Relaxed point defects in Ba2GeP2 (P21/c)

Each is one defect in a periodic cell, named by the atoms that it adds and removes. Nearby atoms may have rearranged, and its site needn't be the most stable one. Unless it was free, the lattice is the bulk crystal's, which may come from another functional.

Si in place of one P atom (Ba24Ge12P23Si, charge +1, atomic moments summing to 0.8 μB), relaxed in r2SCAN+rVV10:
60
Lattice="0 -9.5361 0 -6.4925 0 -7.2097 12.6968 0 -14.397" pbc="T T T"
Ba 5.631 -3.369 -19.94
Ba 5.754 -8.156 -19.719
Ge 8.24 -4.94 -18.282
Ba 9.132 -1.517 -17.279
Si 6.86 -3.851 -16.786
P 6.915 -8.641 -16.747
Ba 4.551 -1.333 -16.261
Ba 4.62 -6.233 -16.108
P 10.966 -3.866 -15.661
P 2.414 -8.583 -15.555
P 11.017 -8.601 -15.556
P 2.391 -3.875 -15.643
Ba 8.793 -6.351 -15.082
Ge 7.256 -9.311 -14.602
Ge 1.016 -0.269 -14.214
Ge 9.608 -0.247 -14.193
Ba -0.512 -3.209 -13.687
Ba 8.065 -3.199 -13.634
P 5.881 -5.671 -13.178
P 5.835 -0.924 -13.232
Ba 3.57 -3.392 -12.68
Ba 3.653 -8.162 -12.503
P 1.373 -0.908 -12.057
P 1.398 -5.69 -11.958
P 9.939 -0.893 -12.034
P 9.969 -5.699 -11.943
Ba -0.803 -7.979 -11.529
Ba 7.745 -7.987 -11.525
Ge -2.348 -5.027 -11.009
Ge 6.207 -5.025 -11.017
Ge -0.004 -4.501 -10.601
Ge 8.553 -4.526 -10.588
Ba -1.547 -1.553 -10.088
Ba 6.989 -1.558 -10.056
P 4.801 -3.854 -9.657
P -3.754 -3.838 -9.66
P -3.714 -8.632 -9.568
P 4.825 -8.635 -9.55
Ba 2.527 -1.378 -9.089
Ba 2.62 -6.151 -8.931
P 0.376 -8.599 -8.356
P 0.333 -3.867 -8.436
Ba -1.834 -6.333 -7.929
Ba 6.685 -6.327 -7.922
Ge -3.386 -9.268 -7.4
Ge 5.164 -9.276 -7.389
Ge -1.042 -0.263 -7.016
Ba -2.578 -3.201 -6.514
P -4.793 -0.943 -6.057
P -4.719 -5.713 -6.005
P 3.801 -5.671 -5.959
P 3.761 -0.95 -6.05
Ba 1.517 -3.375 -5.475
Ba 1.611 -8.176 -5.326
P -0.708 -0.904 -4.85
P -0.654 -5.684 -4.768
Ba -2.869 -7.971 -4.343
Ge -2.074 -4.576 -3.391
Ba 0.498 -1.369 -1.897
Ba 0.594 -6.17 -1.745

Si in place of one P atom (Ba24Ge12P23Si, charge +3), loosely relaxed in r2SCAN+rVV10:
60
Lattice="0 -9.5361 0 -6.4925 0 -7.2097 12.6968 0 -14.397" pbc="T T T"
Ba 5.85 -3.429 -20.064
Ba 5.88 -8.157 -19.845
Ge 8.167 -4.943 -18.288
Ba 9.065 -1.622 -17.358
P 6.885 -8.744 -16.794
Ba 4.412 -1.238 -16.468
Ba 4.747 -6.288 -16.217
P 10.925 -3.893 -15.723
P 10.959 -8.613 -15.638
P 2.443 -8.519 -15.597
P 2.53 -3.858 -15.546
Ba 8.74 -6.373 -15.232
Si 5.704 -3.548 -14.668
Ge 7.151 -9.401 -14.624
Ge 1.032 -0.25 -14.273
Ge 9.589 -0.228 -14.282
Ba -0.531 -3.165 -13.681
Ba 8.633 -3.229 -13.509
P 5.849 -1.537 -13.497
P 5.983 -5.304 -13.265
Ba 3.68 -8.169 -12.576
Ba 3.28 -3.38 -12.39
P 1.38 -0.8 -12.083
P 9.99 -0.756 -12.116
P 1.407 -5.842 -11.95
P 10.074 -5.64 -11.875
Ba -0.864 -8.006 -11.547
Ba 7.83 -7.883 -11.505
Ge -2.328 -5.015 -11.064
Ge 6.263 -4.962 -10.927
Ge 0.025 -4.545 -10.639
Ge 8.669 -4.445 -10.504
Ba -1.517 -1.572 -10.106
Ba 6.965 -1.531 -10.132
P 4.892 -8.622 -9.656
P -3.721 -3.825 -9.71
P -3.718 -8.671 -9.613
P 4.84 -3.813 -9.604
Ba 2.502 -1.312 -9.064
Ba 2.624 -6.198 -8.914
P 0.393 -3.866 -8.496
P 0.358 -8.6 -8.376
Ba -1.817 -6.322 -7.98
Ba 6.704 -6.295 -7.875
Ge 5.187 -9.229 -7.458
Ge -3.383 -9.282 -7.449
Ge -1.041 -0.264 -7.027
Ba -2.536 -3.245 -6.525
P -4.658 -5.752 -6.062
P -4.783 -0.991 -6.117
P 3.786 -0.894 -6.113
P 3.826 -5.663 -6.005
Ba 1.522 -3.375 -5.525
Ba 1.584 -8.151 -5.349
P -0.728 -0.917 -4.867
P -0.64 -5.679 -4.815
Ba -2.868 -7.975 -4.4
Ge -2.172 -4.703 -3.442
Ba 0.516 -1.407 -1.973
Ba 0.647 -6.149 -1.821

Si in place of one P atom (Ba24Ge12P23Si, charge +2, atomic moments summing to 0.4 μB), loosely relaxed in r2SCAN+rVV10:
60
Lattice="0 -9.5361 0 -6.4925 0 -7.2097 12.6968 0 -14.397" pbc="T T T"
Ba 5.85 -3.417 -20.046
Ba 5.882 -8.138 -19.8
Ge 8.163 -4.926 -18.288
Ba 9.035 -1.622 -17.325
P 6.868 -8.73 -16.77
Ba 4.391 -1.268 -16.411
Ba 4.702 -6.231 -16.168
P 10.946 -3.878 -15.723
P 10.99 -8.585 -15.62
P 2.427 -8.531 -15.59
P 2.39 -3.899 -15.562
Ba 8.744 -6.346 -15.215
Si 5.888 -3.49 -14.688
Ge 7.192 -9.378 -14.607
Ge 1.02 -0.268 -14.275
Ge 9.606 -0.173 -14.245
Ba -0.559 -3.193 -13.703
Ba 8.672 -3.198 -13.456
P 5.894 -1.476 -13.468
P 6.056 -5.307 -13.305
Ba 3.687 -8.202 -12.582
Ba 3.335 -3.413 -12.531
P 1.379 -0.84 -12.095
P 10.019 -0.73 -12.084
P 1.402 -5.832 -11.969
P 10.079 -5.658 -11.848
Ba -0.858 -8.01 -11.547
Ba 7.833 -7.888 -11.514
Ge -2.332 -5.05 -11.054
Ge 6.236 -4.971 -10.975
Ge 0.019 -4.533 -10.657
Ge 8.616 -4.464 -10.512
Ba -1.524 -1.576 -10.105
Ba 6.964 -1.55 -10.135
P -3.723 -3.826 -9.718
P 4.802 -3.807 -9.664
P -3.717 -8.661 -9.612
P 4.875 -8.637 -9.65
Ba 2.498 -1.342 -9.084
Ba 2.613 -6.19 -8.936
P 0.381 -3.877 -8.5
P 0.365 -8.608 -8.382
Ba -1.811 -6.333 -7.981
Ba 6.669 -6.313 -7.901
Ge 5.173 -9.246 -7.452
Ge -3.378 -9.268 -7.441
Ge -1.04 -0.288 -7.042
Ba -2.541 -3.238 -6.524
P -4.649 -5.746 -6.06
P -4.786 -0.981 -6.114
P 3.772 -0.914 -6.109
P 3.806 -5.68 -6.007
Ba 1.517 -3.389 -5.521
Ba 1.58 -8.162 -5.356
P -0.722 -0.918 -4.87
P -0.642 -5.686 -4.808
Ba -2.867 -7.982 -4.399
Ge -2.174 -4.697 -3.436
Ba 0.516 -1.388 -1.971
Ba 0.649 -6.141 -1.812

Si in place of one P atom (Ba48Ge24P47Si, charge -1), relaxed in r2SCAN+rVV10:
120
Lattice="10.6287 9.5361 -7.1948 10.6287 -9.5361 -7.1948 -15.0532 0 -7.2171" pbc="T T T"
Ba 5.727 1.392 -19.779
P 3.424 -0.93 -19.264
Ba 0.512 -1.558 -17.295
Ba 9.11 -1.567 -17.27
Si 6.893 0.964 -16.846
Ba 4.607 -1.359 -16.275
Ba 13.158 -1.374 -16.273
Ba 4.701 3.431 -16.124
P 2.397 -3.856 -15.65
P 2.43 0.94 -15.554
P 2.378 5.697 -15.649
P 11.019 0.928 -15.526
Ba 0.228 -6.327 -15.114
Ba 0.229 3.209 -15.121
Ba 8.845 3.195 -15.087
Ge 7.217 0.265 -14.654
Ge -1.321 0.278 -14.596
Ge 15.795 0.271 -14.586
Ge 1.023 -0.278 -14.218
Ge 9.56 -0.289 -14.195
Ge 18.137 -0.292 -14.211
Ba -0.517 -3.217 -13.683
Ba 8.046 -3.203 -13.687
Ba -0.527 6.319 -13.688
P -2.732 -0.943 -13.262
P -2.73 8.588 -13.278
P -2.692 -5.672 -13.177
P 5.874 -5.694 -13.161
P 5.852 -0.95 -13.225
P 14.388 -0.951 -13.248
P -2.689 3.841 -13.165
P 5.881 3.847 -13.146
Ba -4.978 -3.404 -12.695
Ba 3.586 -3.395 -12.687
Ba 12.126 -3.401 -12.684
Ba -4.977 6.146 -12.677
Ba 3.578 6.12 -12.682
Ba -4.901 1.365 -12.526
Ba 3.686 1.351 -12.543
Ba 12.206 1.351 -12.514
P -7.2 -0.925 -12.052
P 1.369 -0.915 -12.051
P 1.383 8.597 -12.063
P -7.173 -5.692 -11.968
P 9.936 -0.937 -12.011
P -7.155 3.825 -11.957
P 1.412 3.807 -11.956
P 1.399 -5.698 -11.948
P 9.963 -5.72 -11.94
P 9.97 3.819 -11.917
Ba -0.77 -7.994 -11.522
Ba -0.8 1.543 -11.519
Ba 7.765 1.528 -11.529
Ba 16.322 1.552 -11.51
Ge -2.415 -5.165 -10.951
Ge 6.212 -5.059 -10.991
Ge -2.346 4.472 -10.993
Ge 6.211 4.478 -10.979
Ge 14.761 4.485 -10.983
Ge -8.583 -4.487 -10.624
Ge -0.047 -4.471 -10.635
Ge 8.555 -4.491 -10.612
Ge -8.569 5.044 -10.625
Ge 0.002 5.031 -10.621
Ge 8.552 5.043 -10.6
Ba -10.126 -1.557 -10.109
Ba -1.559 -1.569 -10.094
Ba 7.008 -1.559 -10.08
Ba 6.998 7.976 -10.091
P -3.778 -3.808 -9.679
P 4.799 -3.844 -9.654
P 13.36 -3.836 -9.65
P -3.752 5.695 -9.663
P 4.824 -8.624 -9.56
P -3.726 0.914 -9.565
P 4.833 0.909 -9.556
P 4.795 5.701 -9.649
P 13.352 5.705 -9.649
P 13.396 0.915 -9.548
Ba -6.022 -1.377 -9.09
Ba 2.535 -1.382 -9.09
Ba 11.095 -1.376 -9.079
Ba 2.599 -6.144 -8.927
Ba 11.189 -6.142 -8.91
Ba -5.932 3.399 -8.927
Ba 2.631 3.385 -8.925
Ba 11.185 3.394 -8.905
P 8.907 -8.616 -8.374
P 0.321 -3.856 -8.45
P 8.887 -3.867 -8.437
P -8.188 0.941 -8.358
P 0.343 5.652 -8.448
P 8.887 5.688 -8.43
P 0.37 0.932 -8.347
P 8.929 0.938 -8.33
Ba 6.707 -6.332 -7.92
Ba -1.839 3.21 -7.918
Ba 6.725 3.205 -7.913
Ge -11.945 0.274 -7.407
Ge -3.386 0.274 -7.396
Ge 5.169 0.278 -7.385
Ge -9.596 -0.297 -7.035
Ge -1.041 -0.297 -7.021
Ge 7.516 -0.287 -7.004
Ba -2.59 -3.231 -6.5
Ba 5.97 -3.221 -6.485
Ba 5.966 6.315 -6.484
P 3.755 -0.952 -6.061
P -4.8 -0.948 -6.066
P 3.797 -5.697 -5.956
P 3.803 3.836 -5.956
Ba 1.498 -3.414 -5.493
Ba -6.975 1.368 -5.328
Ba 1.59 1.362 -5.323
P -0.703 -0.927 -4.849
Ba -2.877 1.544 -4.325
Ba 5.691 1.549 -4.31
Ge 4.141 4.479 -3.787
P 2.769 0.916 -2.361
Ba 0.47 -1.376 -1.885

Si in place of one P atom (Ba48Ge24P47Si, atomic moments summing to 0.4 μB), relaxed in r2SCAN+rVV10:
120
Lattice="10.6287 9.5361 -7.1948 10.6287 -9.5361 -7.1948 -15.0532 0 -7.2171" pbc="T T T"
Ba 5.718 1.417 -19.812
P 3.447 -0.908 -19.265
Ba 0.509 -1.55 -17.298
Ba 9.134 -1.583 -17.281
Si 6.907 0.972 -16.824
Ba 4.562 -1.393 -16.287
Ba 13.179 -1.377 -16.278
Ba 4.663 3.44 -16.116
P 2.394 -3.859 -15.646
P 2.435 0.938 -15.552
P 2.377 5.703 -15.65
P 11.004 0.926 -15.53
Ba 0.229 -6.326 -15.123
Ba 0.223 3.211 -15.128
Ba 8.83 3.229 -15.09
Ge 7.204 0.164 -14.687
Ge -1.323 0.276 -14.594
Ge 15.8 0.282 -14.584
Ge 1.022 -0.28 -14.221
Ge 9.582 -0.251 -14.174
Ge 18.146 -0.285 -14.218
Ba -0.521 -3.217 -13.688
Ba 8.039 -3.221 -13.7
Ba -0.522 6.321 -13.709
P -2.735 -0.945 -13.264
P 14.394 -0.945 -13.252
P -2.731 8.599 -13.262
P -2.685 -5.679 -13.18
P 5.873 -5.689 -13.167
P 5.84 -0.961 -13.224
P -2.685 3.844 -13.17
P 5.873 3.852 -13.157
Ba -4.98 -3.401 -12.691
Ba 3.575 -3.403 -12.68
Ba 12.135 -3.403 -12.686
Ba -4.977 6.14 -12.692
Ba 3.573 6.132 -12.683
Ba -4.898 1.368 -12.535
Ba 3.671 1.358 -12.536
Ba 12.232 1.367 -12.501
P -7.199 -0.916 -12.061
P 1.368 -0.92 -12.055
P 1.373 8.604 -12.058
P -7.171 -5.687 -11.961
P 9.937 -0.932 -12.03
P -7.155 3.831 -11.959
P 1.41 3.811 -11.958
P 1.407 -5.699 -11.95
P 9.965 -5.707 -11.95
P 9.967 3.825 -11.935
Ba -0.776 -7.983 -11.539
Ba -0.803 1.538 -11.524
Ba 7.744 1.545 -11.538
Ba 16.323 1.558 -11.505
Ge -2.373 -5.106 -10.984
Ge 6.211 -5.054 -10.996
Ge 14.771 -5.048 -10.984
Ge -2.35 4.475 -10.998
Ge 6.21 4.487 -10.99
Ge 14.758 4.487 -10.986
Ge -8.587 -4.478 -10.626
Ge -0.022 -4.489 -10.624
Ge 8.553 -4.493 -10.614
Ge -8.568 5.046 -10.624
Ge -0.002 5.027 -10.627
Ge 8.552 5.048 -10.606
Ba -1.558 -1.566 -10.102
Ba 7.008 -1.557 -10.075
Ba -10.129 -1.548 -10.101
Ba 7.002 7.983 -10.092
P -3.764 -3.839 -9.666
P 4.798 -3.841 -9.658
P 13.359 -3.827 -9.655
P -3.756 5.708 -9.673
P 4.797 5.705 -9.656
P 13.347 5.706 -9.655
P 4.828 -8.62 -9.558
P -3.724 0.914 -9.571
P 4.84 0.915 -9.562
P 13.393 0.914 -9.547
Ba -6.023 -1.37 -9.098
Ba 2.541 -1.374 -9.092
Ba 11.099 -1.377 -9.065
Ba 2.619 -6.134 -8.926
Ba 11.196 -6.134 -8.928
Ba -5.927 3.398 -8.934
Ba 2.639 3.388 -8.929
Ba 11.183 3.398 -8.914
P 0.328 -3.848 -8.45
P 0.347 5.666 -8.457
P 8.916 -8.604 -8.376
P 8.894 -3.861 -8.443
P -8.189 0.941 -8.358
P 0.375 0.939 -8.352
P 8.892 5.69 -8.438
P 8.93 0.941 -8.35
Ba 6.714 -6.321 -7.924
Ba -1.832 3.209 -7.924
Ba 6.728 3.214 -7.924
Ge -11.949 0.275 -7.405
Ge -3.387 0.282 -7.401
Ge 5.173 0.281 -7.392
Ge -9.601 -0.281 -7.027
Ge -1.04 -0.285 -7.026
Ge 7.519 -0.279 -7.014
Ba -2.595 -3.216 -6.489
Ba 5.97 -3.212 -6.492
Ba 5.979 6.321 -6.489
P -4.802 -0.939 -6.07
P 3.758 -0.941 -6.062
P 3.797 -5.689 -5.962
P 3.809 3.847 -5.959
Ba 1.498 -3.402 -5.489
Ba -6.968 1.372 -5.331
Ba 1.595 1.368 -5.323
P -0.705 -0.917 -4.855
Ba -2.875 1.553 -4.331
Ba 5.689 1.553 -4.312
P 2.766 0.92 -2.356
Ba 0.471 -1.372 -1.89
